Relaxed structures: R-3m Y2C(10-14) on Cmcm ZrGe2(010)

1 cell of Y2C(10-14) on 2 of ZrGe2(010), with [1-210] along [001]; the film is strained by +4.2% and +3.1% in the plane and −6.5% along its normal. The learned potential PET-MAD placed the film on the substrate, for up to three pairs of terminations. DFT then relaxed up to 6 Å on each side of the interface, with the rest of the substrate held and the rest of the film rigid, and the same atoms of each slab alone.

The interface (5 C, 16 Ge, 10 Y and 8 Zr atoms), relaxed in r2SCAN+rVV10:
39
Lattice="3.7623 0 0 0 7.62 0 0 0 38.4" pbc="T T F"
Ge 2.824 0.004 6.813
Ge 0.939 1.903 6.789
Ge 2.824 3.814 6.813
Ge 0.939 5.713 6.789
Zr 2.82 1.9 9.101
Zr 2.82 5.71 9.101
Ge 0.939 3.805 9.59
Ge 0.939 7.615 9.59
Ge 2.822 0 11.442
Ge 2.822 3.81 11.442
Zr 0.941 1.905 12.167
Zr 0.941 5.715 12.167
Ge 0.941 0 14.346
Ge 0.941 3.81 14.346
Ge 2.822 1.905 14.356
Ge 2.822 5.715 14.356
Zr 2.822 3.808 16.528
Zr 2.822 7.617 16.517
Ge 0.941 1.892 17.31
Ge 0.941 5.724 17.331
Ge 2.822 1.892 19.122
Ge 2.822 5.697 19.157
Zr 0.942 3.798 19.545
Zr 0.942 7.604 19.684
Y 2.823 1.709 21.993
Y 2.823 5.894 22.004
C 0.942 7.604 21.957
Y 0.943 0.179 24.415
C 2.824 1.885 24.473
Y 0.943 3.539 24.461
Y 2.825 2.057 26.92
C 0.942 3.725 26.899
Y 2.822 5.399 26.88
Y 0.938 7.231 29.233
Y 0.94 3.87 29.347
C 2.816 5.566 29.325
C 0.929 7.456 31.617
Y 2.811 1.374 31.739
Y 2.818 5.776 31.706

The strained slab of R-3m Y2C(10-14) alone (5 C and 10 Y atoms), relaxed in r2SCAN+rVV10:
15
Lattice="3.7623 0 0 0 7.62 0 0 0 23.04" pbc="T T F"
Y 2.826 5.926 6.612
Y 2.826 1.553 6.683
C 0.945 7.487 6.762
Y 0.945 0.096 9.128
C 2.826 1.791 9.061
Y 0.945 3.502 9.076
Y 2.827 1.992 11.542
C 0.944 3.659 11.521
Y 2.824 5.334 11.502
C 2.818 5.5 13.947
Y 0.939 7.166 13.855
Y 0.942 3.805 13.969
C 0.931 7.391 16.239
Y 2.82 5.711 16.328
Y 2.813 1.309 16.361

The interface (5 C, 16 Ge, 10 Y and 8 Zr atoms), relaxed in r2SCAN+rVV10:
39
Lattice="3.7623 0 0 0 7.62 0 0 0 38.4" pbc="T T F"
Ge 2.821 1.904 6.526
Ge 2.821 5.714 6.526
Zr 0.938 -0.001 7.204
Zr 0.938 3.809 7.204
Ge 2.824 0 9.367
Ge 0.943 1.905 9.352
Ge 2.824 3.81 9.367
Ge 0.943 5.715 9.352
Zr 2.822 1.905 11.56
Zr 2.822 5.715 11.56
Ge 0.941 0 12.285
Ge 0.941 3.81 12.285
Ge 2.822 0 14.033
Ge 2.822 3.81 14.033
Zr 0.941 1.905 14.758
Zr 0.941 5.715 14.758
Ge 2.821 1.908 16.946
Ge 0.94 0.002 16.955
Ge 0.94 3.814 16.955
Ge 2.821 5.721 16.974
Zr 2.821 0.054 19.07
Zr 2.821 3.771 19.08
Ge 0.939 5.728 20.308
Ge 0.938 1.933 20.601
Y 2.819 4.074 22.158
Y 2.818 7.487 22.192
C 0.938 5.757 22.356
C 2.818 0.127 24.641
Y 0.938 5.986 24.639
Y 0.937 1.754 24.652
Y 2.819 0.252 27.103
C 0.936 1.92 27.082
Y 2.817 3.594 27.063
Y 0.932 5.426 29.416
Y 0.935 2.065 29.529
C 2.811 3.761 29.508
C 0.923 5.652 31.8
Y 2.812 3.972 31.889
Y 2.805 7.189 31.922

The interface (5 C, 16 Ge, 10 Y and 8 Zr atoms), relaxed in r2SCAN+rVV10:
39
Lattice="3.7623 0 0 0 7.62 0 0 0 38.4" pbc="T T F"
Ge 0.941 1.902 6.711
Ge 0.941 5.712 6.711
Zr 2.82 3.808 6.807
Zr 2.82 7.618 6.807
Ge 2.82 1.903 8.834
Ge 2.82 5.713 8.834
Zr 0.94 3.807 9.636
Zr 0.94 7.617 9.636
Ge 2.822 0 11.798
Ge 0.941 1.905 11.788
Ge 2.822 3.81 11.798
Ge 0.941 5.715 11.788
Zr 2.822 1.905 13.977
Zr 2.822 5.715 13.977
Ge 0.941 0 14.702
Ge 0.941 3.81 14.702
Ge 2.822 0.017 16.466
Ge 2.822 3.793 16.468
Zr 0.94 5.718 17.1
Zr 0.94 1.902 17.169
Ge 0.94 3.798 19.34
Ge 2.821 5.719 19.266
Ge 0.94 0.019 19.364
Ge 2.821 1.906 19.579
Y 2.821 4.132 21.758
Y 2.819 7.304 21.824
C 0.94 5.667 22.215
Y 0.938 1.636 24.421
Y 0.938 5.937 24.45
C 2.819 0.057 24.468
Y 2.817 3.499 26.845
Y 2.819 0.158 26.885
C 0.936 1.825 26.864
Y 0.932 5.332 29.198
Y 0.935 1.971 29.312
C 2.811 3.666 29.29
C 0.923 5.557 31.582
Y 2.812 3.877 31.671
Y 2.805 7.095 31.704
